Relaxed structures from a DFT study of the etch step *AuF2 + *F → AuF3(g) (the Au is an adatom, and takes F from the terrace) on Au(111) with 0.9 F per nm² on its terrace

They can include metastable forms and reference structures, such as a clean host or a free molecule. Learned potentials proposed many of the starting structures, and made any amorphous part.

A slab (Au65F3), relaxed in r2SCAN+rVV10 with the first 32 atoms held:
68
Lattice="11.5975 0 0 -5.7987 10.0437 0 0 0 22.5" pbc="T T F"
Au 0 1.674 6
Au 2.899 1.674 6
Au 5.799 1.674 6
Au 8.698 1.674 6
Au -1.45 4.185 6
Au 1.45 4.185 6
Au 4.349 4.185 6
Au 7.248 4.185 6
Au -2.899 6.696 6
Au 0 6.696 6
Au 2.899 6.696 6
Au 5.799 6.696 6
Au -4.349 9.207 6
Au -1.45 9.207 6
Au 1.45 9.207 6
Au 4.349 9.207 6
Au 1.45 0.837 8.367
Au 4.349 0.837 8.367
Au 7.248 0.837 8.367
Au 10.148 0.837 8.367
Au 0 3.348 8.367
Au 2.899 3.348 8.367
Au 5.799 3.348 8.367
Au 8.698 3.348 8.367
Au -1.45 5.859 8.367
Au 1.45 5.859 8.367
Au 4.349 5.859 8.367
Au 7.248 5.859 8.367
Au -2.899 8.37 8.367
Au 0 8.37 8.367
Au 2.899 8.37 8.367
Au 5.799 8.37 8.367
Au 2.889 0.002 10.724
Au 8.692 0 10.71
Au 11.589 0.002 10.719
Au 1.435 2.516 10.748
Au 4.34 2.506 10.721
Au 7.242 2.516 10.703
Au -0.012 5.018 10.729
Au 2.902 5.028 10.705
Au 5.792 5.025 10.709
Au 8.693 5.024 10.72
Au -1.468 7.539 10.703
Au 1.444 7.537 10.724
Au 4.343 7.527 10.722
Au 7.239 7.531 10.696
Au -0.01 10.041 10.711
Au -1.447 2.521 10.754
Au 1.5 4.294 12.999
Au -0.006 1.469 13.084
Au 2.904 1.597 13.063
Au 5.801 1.65 13.109
Au 8.659 1.665 13.072
Au 4.425 4.185 13.063
Au 7.203 4.174 13.124
Au -1.623 4.296 13.097
Au -2.943 6.74 13.131
Au -0.043 6.739 13.083
Au 5.793 6.699 13.116
Au 2.878 6.785 13.096
Au -4.35 9.132 13.122
Au -1.445 9.191 13.126
Au 1.415 9.235 13.127
Au 4.3 9.178 13.117
F -0.147 3.243 14.518
F 2.909 2.191 15.388
Au 2.928 4.166 15.397
F 2.952 6.133 15.474

A slab (Au65F3), relaxed in r2SCAN+rVV10 with the first 32 atoms held:
68
Lattice="11.5975 0 0 -5.7987 10.0437 0 0 0 22.5" pbc="T T F"
Au 0 1.674 6
Au 2.899 1.674 6
Au 5.799 1.674 6
Au 8.698 1.674 6
Au -1.45 4.185 6
Au 1.45 4.185 6
Au 4.349 4.185 6
Au 7.248 4.185 6
Au -2.899 6.696 6
Au 0 6.696 6
Au 2.899 6.696 6
Au 5.799 6.696 6
Au -4.349 9.207 6
Au -1.45 9.207 6
Au 1.45 9.207 6
Au 4.349 9.207 6
Au 1.45 0.837 8.367
Au 4.349 0.837 8.367
Au 7.248 0.837 8.367
Au 10.148 0.837 8.367
Au 0 3.348 8.367
Au 2.899 3.348 8.367
Au 5.799 3.348 8.367
Au 8.698 3.348 8.367
Au -1.45 5.859 8.367
Au 1.45 5.859 8.367
Au 4.349 5.859 8.367
Au 7.248 5.859 8.367
Au -2.899 8.37 8.367
Au 0 8.37 8.367
Au 2.899 8.37 8.367
Au 5.799 8.37 8.367
Au 5.786 -0.001 10.724
Au 11.588 0.002 10.728
Au 1.427 2.521 10.747
Au 4.335 2.507 10.72
Au 7.231 2.517 10.717
Au -2.894 5.021 10.724
Au -0.006 5.011 10.741
Au 2.886 5.022 10.712
Au 5.791 5.029 10.703
Au -1.464 7.53 10.704
Au 1.436 7.534 10.705
Au 4.345 7.528 10.708
Au 7.237 7.528 10.697
Au -2.911 10.039 10.711
Au 2.896 10.032 10.706
Au 10.143 2.515 10.75
Au 8.65 1.626 13.049
Au 4.385 4.244 13.043
Au -0.012 1.465 13.089
Au 2.866 1.596 13.054
Au 5.807 1.631 13.081
Au 7.196 4.181 13.107
Au -1.61 4.305 13.101
Au 1.439 4.254 13.056
Au -2.951 6.734 13.122
Au -0.028 6.734 13.097
Au 2.878 6.725 13.102
Au 5.782 6.708 13.127
Au -4.353 9.133 13.124
Au 4.288 9.143 13.13
Au -1.463 9.18 13.112
Au 1.426 9.178 13.121
F -0.562 3.015 14.602
Au 3.643 2.948 15.38
F 2.062 4.121 15.374
F 5.242 1.803 15.465

A slab (Au65F3), relaxed in r2SCAN+rVV10 with the first 32 atoms held:
68
Lattice="11.5975 0 0 -5.7987 10.0437 0 0 0 22.5" pbc="T T F"
Au 0 1.674 6
Au 2.899 1.674 6
Au 5.799 1.674 6
Au 8.698 1.674 6
Au -1.45 4.185 6
Au 1.45 4.185 6
Au 4.349 4.185 6
Au 7.248 4.185 6
Au -2.899 6.696 6
Au 0 6.696 6
Au 2.899 6.696 6
Au 5.799 6.696 6
Au -4.349 9.207 6
Au -1.45 9.207 6
Au 1.45 9.207 6
Au 4.349 9.207 6
Au 1.45 0.837 8.367
Au 4.349 0.837 8.367
Au 7.248 0.837 8.367
Au 10.148 0.837 8.367
Au 0 3.348 8.367
Au 2.899 3.348 8.367
Au 5.799 3.348 8.367
Au 8.698 3.348 8.367
Au -1.45 5.859 8.367
Au 1.45 5.859 8.367
Au 4.349 5.859 8.367
Au 7.248 5.859 8.367
Au -2.899 8.37 8.367
Au 0 8.37 8.367
Au 2.899 8.37 8.367
Au 5.799 8.37 8.367
Au 0.007 0.011 10.743
Au 5.794 0.004 10.705
Au 8.686 0.013 10.705
Au 4.344 2.511 10.717
Au 7.242 2.525 10.704
Au 10.138 2.518 10.717
Au -0.006 5.022 10.717
Au 2.887 5.024 10.722
Au 5.803 5.024 10.7
Au 8.691 5.028 10.7
Au -4.346 7.545 10.714
Au -1.461 7.536 10.703
Au 1.438 7.537 10.723
Au 4.343 7.53 10.718
Au 2.89 0.016 10.754
Au 1.451 2.497 10.758
Au 4.432 4.24 13.042
Au 3.036 1.709 13.077
Au 5.844 1.666 13.111
Au 8.615 1.681 13.129
Au -0.215 1.789 13.081
Au -1.507 4.25 13.132
Au 1.376 4.206 13.059
Au 7.263 4.19 13.133
Au -2.883 6.658 13.128
Au -0.022 6.718 13.114
Au 5.788 6.676 13.106
Au 2.887 6.764 13.07
Au -4.331 9.02 13.082
Au -1.422 9.187 13.091
Au 1.427 9.222 13.124
Au 4.313 9.228 13.053
F 1.219 0.759 14.481
F 3.414 2.361 15.446
Au 2.956 4.268 15.387
F 2.551 6.197 15.427

A slab (Au65F3), relaxed in r2SCAN+rVV10 with the first 32 atoms held:
68
Lattice="11.5975 0 0 -5.7987 10.0437 0 0 0 25" pbc="T T F"
Au 0 1.674 6
Au 2.899 1.674 6
Au 5.799 1.674 6
Au 8.698 1.674 6
Au -1.45 4.185 6
Au 1.45 4.185 6
Au 4.349 4.185 6
Au 7.248 4.185 6
Au -2.899 6.696 6
Au 0 6.696 6
Au 2.899 6.696 6
Au 5.799 6.696 6
Au -4.349 9.207 6
Au -1.45 9.207 6
Au 1.45 9.207 6
Au 4.349 9.207 6
Au 1.45 0.837 8.367
Au 4.349 0.837 8.367
Au 7.248 0.837 8.367
Au 10.148 0.837 8.367
Au 0 3.348 8.367
Au 2.899 3.348 8.367
Au 5.799 3.348 8.367
Au 8.698 3.348 8.367
Au -1.45 5.859 8.367
Au 1.45 5.859 8.367
Au 4.349 5.859 8.367
Au 7.248 5.859 8.367
Au -2.899 8.37 8.367
Au 0 8.37 8.367
Au 2.899 8.37 8.367
Au 5.799 8.37 8.367
Au 2.889 0.003 10.724
Au 8.69 0.001 10.709
Au 11.59 0.004 10.719
Au 1.436 2.516 10.75
Au 4.34 2.507 10.721
Au 7.241 2.516 10.703
Au -0.013 5.018 10.73
Au 2.901 5.029 10.705
Au 5.793 5.026 10.709
Au 8.693 5.026 10.72
Au -1.468 7.54 10.702
Au 1.443 7.537 10.724
Au 4.344 7.528 10.722
Au 7.239 7.533 10.696
Au -0.011 10.041 10.711
Au -1.45 2.522 10.751
Au 1.5 4.291 13
Au -0.008 1.473 13.082
Au 2.904 1.597 13.063
Au 5.802 1.65 13.107
Au 8.659 1.664 13.071
Au 4.426 4.186 13.059
Au 7.205 4.174 13.122
Au -1.621 4.292 13.095
Au -2.941 6.738 13.131
Au -0.043 6.738 13.082
Au 5.795 6.7 13.115
Au 2.879 6.784 13.093
Au -4.35 9.133 13.121
Au -1.446 9.19 13.126
Au 1.415 9.234 13.125
Au 4.301 9.179 13.114
F -0.15 3.24 14.523
F 2.914 2.193 15.388
Au 2.933 4.167 15.395
F 2.957 6.134 15.47

A molecule (AuF3), relaxed in r2SCAN+rVV10:
4
AuF3
Au 0.291 0.019 -0.279
F -0.016 1.853 -0.664
F 0.782 -1.804 -0.072
F -1.058 -0.068 1.015

A slab (Au65F3), relaxed in r2SCAN+rVV10 with the first 32 atoms held:
68
Lattice="11.5975 0 0 -5.7987 10.0437 0 0 0 25" pbc="T T F"
Au 0 1.674 6
Au 2.899 1.674 6
Au 5.799 1.674 6
Au 8.698 1.674 6
Au -1.45 4.185 6
Au 1.45 4.185 6
Au 4.349 4.185 6
Au 7.248 4.185 6
Au -2.899 6.696 6
Au 0 6.696 6
Au 2.899 6.696 6
Au 5.799 6.696 6
Au -4.349 9.207 6
Au -1.45 9.207 6
Au 1.45 9.207 6
Au 4.349 9.207 6
Au 1.45 0.837 8.367
Au 4.349 0.837 8.367
Au 7.248 0.837 8.367
Au 10.148 0.837 8.367
Au 0 3.348 8.367
Au 2.899 3.348 8.367
Au 5.799 3.348 8.367
Au 8.698 3.348 8.367
Au -1.45 5.859 8.367
Au 1.45 5.859 8.367
Au 4.349 5.859 8.367
Au 7.248 5.859 8.367
Au -2.899 8.37 8.367
Au 0 8.37 8.367
Au 2.899 8.37 8.367
Au 5.799 8.37 8.367
Au 2.893 0.008 10.726
Au 5.79 0.001 10.709
Au 8.691 0.011 10.717
Au 11.593 0.004 10.711
Au 1.441 2.518 10.727
Au 4.339 2.512 10.722
Au 7.246 2.517 10.714
Au 10.136 2.519 10.715
Au 0.001 5.015 10.733
Au 2.891 5.031 10.719
Au 5.791 5.022 10.722
Au 8.692 5.03 10.714
Au -4.349 7.534 10.708
Au -1.46 7.532 10.707
Au 1.438 7.536 10.726
Au 4.343 7.539 10.726
Au 2.892 1.59 13.069
Au -0.034 1.673 13.09
Au 5.811 1.671 13.095
Au 8.686 1.69 13.126
Au -1.48 4.192 13.109
Au 1.407 4.214 13.096
Au 4.384 4.203 13.065
Au 7.248 4.187 13.116
Au -2.91 6.694 13.124
Au -0.042 6.721 13.103
Au 5.819 6.713 13.105
Au 2.901 6.782 13.063
Au -4.373 9.181 13.108
Au -1.444 9.185 13.113
Au 1.434 9.244 13.109
Au 4.346 9.246 13.109
F 2.808 2.241 15.374
Au 2.796 4.2 15.367
F 2.775 6.157 15.392
F 3.396 4.195 17.256
